Relaxed crystal structures

Ge3As2Te6 (R-3m), no spin, relaxed in r2SCAN+rVV10:
{"group": "R-3m", "cell": {"a": 4.106, "c": 61.97}, "sites": [["Ge", "3a", 0, 0, 0], ["As", "6c", 0, 0, 0.2756], ["Ge", "6c", 0, 0, 0.4509], ["Te", "6c", 0, 0, 0.0829], ["Te", "6c", 0, 0, 0.1923], ["Te", "6c", 0, 0, 0.3613]]}
